Relaxed structures: Pnma Pt2Ge3(100) on P63/mmc Zr(10-10)

3 cells of Pt2Ge3(100) on 4 of Zr(10-10), with [001] along [1-210]; the film is strained by +4.3% and −0.2% in the plane and −1.6% along its normal. The learned potential PET-MAD placed the film on the substrate, for up to three pairs of terminations. DFT then relaxed up to 6 Å on each side of the interface, with the rest of the substrate held and the rest of the film rigid, and the same atoms of each slab alone.

The strained slab of Pnma Pt2Ge3(100) alone (36 Ge and 24 Pt atoms), relaxed in r2SCAN+rVV10:
60
Lattice="6.4726 0 0 0 10.2802 0 0 0 28" pbc="T T F"
Pt 6.207 2.181 6.591
Pt 6.204 5.518 6.6
Pt 6.204 8.99 6.604
Ge 3.917 2.129 7.222
Ge 3.922 5.562 7.26
Ge 3.919 8.998 7.262
Ge 0.729 0.445 7.914
Ge 0.731 7.257 7.915
Ge 0.765 3.845 7.953
Pt 3.065 0.439 8.86
Pt 3.094 3.83 8.861
Pt 3.067 7.28 8.859
Ge 5.492 0.424 9.805
Ge 5.503 3.844 9.808
Ge 5.495 7.279 9.807
Ge 2.101 2.138 10.519
Ge 2.107 5.56 10.505
Ge 2.099 8.994 10.501
Pt 6.229 2.133 11.527
Pt 6.231 5.562 11.523
Pt 6.234 8.991 11.524
Pt 3.659 0.424 11.747
Pt 3.659 3.851 11.747
Pt 3.659 7.278 11.747
Ge 1.323 0.421 12.761
Ge 1.323 3.848 12.761
Ge 1.323 7.274 12.761
Ge 4.428 2.148 13.438
Ge 4.428 5.575 13.438
Ge 4.428 9.002 13.438
Pt 0.379 2.127 14.386
Pt 0.379 5.554 14.386
Pt 0.379 8.98 14.386
Ge 2.75 2.118 15.326
Ge 2.75 5.545 15.326
Ge 2.75 8.971 15.326
Ge 5.984 0.403 15.988
Ge 5.984 3.829 15.988
Ge 5.984 7.256 15.988
Pt 3.622 0.408 16.906
Pt 3.622 3.835 16.906
Pt 3.622 7.261 16.906
Ge 1.202 0.409 17.879
Ge 1.202 3.835 17.879
Ge 1.202 7.262 17.879
Ge 4.561 2.12 18.566
Ge 4.561 5.547 18.566
Ge 4.561 8.973 18.566
Pt 0.391 2.121 19.608
Pt 0.391 5.548 19.608
Pt 0.391 8.975 19.608
Pt 2.971 0.408 19.752
Pt 2.971 3.835 19.752
Pt 2.971 7.262 19.752
Ge 5.375 0.404 20.805
Ge 5.375 3.831 20.805
Ge 5.375 7.258 20.805
Ge 2.188 2.119 21.435
Ge 2.188 5.545 21.435
Ge 2.188 8.972 21.435

The interface (36 Ge, 24 Pt and 40 Zr atoms), relaxed in r2SCAN+rVV10:
100
Lattice="6.4726 0 0 0 10.2802 0 0 0 43.2" pbc="T T F"
Zr 3.22 3.857 7.494
Zr 6.457 3.857 7.494
Zr 3.22 8.998 7.494
Zr 6.457 8.998 7.494
Zr 1.605 1.286 8.379
Zr 4.841 1.286 8.379
Zr 1.605 6.426 8.379
Zr 4.841 6.426 8.379
Zr 1.611 3.86 10.179
Zr 4.847 3.86 10.179
Zr 1.611 9 10.179
Zr 4.847 9 10.179
Zr 3.229 1.29 11.089
Zr 6.466 1.29 11.089
Zr 3.229 6.43 11.089
Zr 6.466 6.43 11.089
Zr 0 3.855 12.946
Zr 3.236 3.855 12.946
Zr 0 8.995 12.946
Zr 3.236 8.995 12.946
Zr 1.618 1.285 13.88
Zr 4.854 1.285 13.88
Zr 1.618 6.425 13.88
Zr 4.854 6.425 13.88
Zr 1.587 8.996 15.631
Zr 1.665 3.856 15.739
Zr 4.855 3.856 15.747
Zr 4.762 8.997 15.788
Zr 0.018 1.329 16.644
Zr 0.018 6.384 16.644
Zr 3.197 1.279 16.747
Zr 3.197 6.437 16.747
Zr 0.063 8.996 18.213
Zr 0.171 3.855 18.624
Zr 3.477 3.858 18.616
Zr 2.936 9.001 18.701
Zr 4.861 0.902 19.41
Zr 4.856 6.815 19.411
Zr 1.659 1.353 19.598
Zr 1.659 6.37 19.595
Ge 0.002 8.997 20.861
Ge 6.205 2.579 21.09
Ge 6.209 5.14 21.084
Ge 2.691 3.864 21.28
Ge 3.201 0.237 21.515
Ge 3.199 7.486 21.515
Pt 5.483 0.514 22.465
Pt 5.479 7.199 22.465
Pt 1.614 1.947 22.688
Pt 1.61 5.776 22.689
Pt 5.047 3.869 22.82
Pt 1.652 9.001 22.805
Ge 3.776 2.048 23.848
Ge 4.038 9.001 23.753
Ge 3.767 5.677 23.857
Ge 0.826 3.86 24.272
Ge 0.784 0.392 24.509
Ge 0.782 7.332 24.51
Pt 4.872 0.448 25.406
Pt 4.871 7.278 25.407
Pt 4.846 3.863 25.485
Ge 2.491 0.439 26.356
Ge 2.491 3.865 26.356
Ge 2.491 7.292 26.356
Ge 5.733 2.155 27.014
Ge 5.733 5.582 27.014
Ge 5.733 9.008 27.014
Pt 1.629 2.135 27.957
Pt 1.629 5.562 27.957
Pt 1.629 8.989 27.957
Ge 4.054 2.113 28.902
Ge 4.054 5.54 28.902
Ge 4.054 8.966 28.902
Ge 0.681 0.412 29.581
Ge 0.681 3.839 29.581
Ge 0.681 7.266 29.581
Pt 4.819 0.408 30.595
Pt 4.819 3.835 30.595
Pt 4.819 7.261 30.595
Pt 2.239 2.136 30.835
Pt 2.239 5.563 30.835
Pt 2.239 8.989 30.835
Ge 6.367 2.126 31.825
Ge 6.367 5.552 31.825
Ge 6.367 8.979 31.825
Ge 3.002 0.422 32.519
Ge 3.002 3.849 32.519
Ge 3.002 7.276 32.519
Pt 5.432 0.417 33.491
Pt 5.432 3.844 33.491
Pt 5.432 7.271 33.491
Ge 1.31 0.411 34.401
Ge 1.31 3.838 34.401
Ge 1.31 7.265 34.401
Ge 4.596 2.131 35.095
Ge 4.596 5.558 35.095
Ge 4.596 8.985 35.095
Pt 2.302 2.124 35.722
Pt 2.302 5.551 35.722
Pt 2.302 8.978 35.722

The strained slab of Pnma Pt2Ge3(100) alone (36 Ge and 24 Pt atoms), relaxed in r2SCAN+rVV10:
60
Lattice="6.4726 0 0 0 10.2802 0 0 0 28" pbc="T T F"
Ge 6.253 2.15 6.536
Ge 6.253 5.577 6.536
Ge 6.253 9.004 6.536
Ge 3.061 0.436 7.308
Ge 3.061 3.863 7.308
Ge 3.061 7.29 7.308
Pt 5.519 0.436 8.245
Pt 5.519 3.863 8.245
Pt 5.519 7.29 8.245
Pt 1.558 2.149 8.41
Pt 1.558 5.576 8.41
Pt 1.558 9.003 8.41
Ge 3.918 2.15 9.489
Ge 3.918 5.577 9.489
Ge 3.918 9.004 9.489
Ge 0.748 0.436 10.175
Ge 0.748 3.863 10.175
Ge 0.748 7.29 10.175
Pt 4.834 0.438 11.13
Pt 4.834 3.865 11.13
Pt 4.834 7.292 11.13
Ge 2.494 0.441 12.042
Ge 2.494 3.867 12.042
Ge 2.494 7.294 12.042
Ge 5.735 2.157 12.699
Ge 5.735 5.583 12.699
Ge 5.735 9.01 12.699
Pt 1.631 2.137 13.643
Pt 1.631 5.564 13.643
Pt 1.631 8.991 13.643
Ge 4.056 2.115 14.588
Ge 4.056 5.542 14.588
Ge 4.056 8.969 14.588
Ge 0.683 0.414 15.266
Ge 0.683 3.841 15.266
Ge 0.683 7.268 15.266
Pt 4.821 0.41 16.281
Pt 4.821 3.837 16.281
Pt 4.821 7.263 16.281
Pt 2.241 2.138 16.521
Pt 2.241 5.565 16.521
Pt 2.241 8.991 16.521
Ge 6.37 2.128 17.511
Ge 6.37 5.554 17.511
Ge 6.37 8.981 17.511
Ge 3.005 0.424 18.204
Ge 3.005 3.851 18.204
Ge 3.005 7.278 18.204
Pt 5.434 0.419 19.177
Pt 5.434 3.846 19.177
Pt 5.434 7.273 19.177
Ge 1.313 0.413 20.087
Ge 1.313 3.84 20.087
Ge 1.313 7.267 20.087
Ge 4.599 2.133 20.78
Ge 4.599 5.56 20.78
Ge 4.599 8.987 20.78
Pt 2.305 2.126 21.408
Pt 2.305 5.553 21.408
Pt 2.305 8.98 21.408
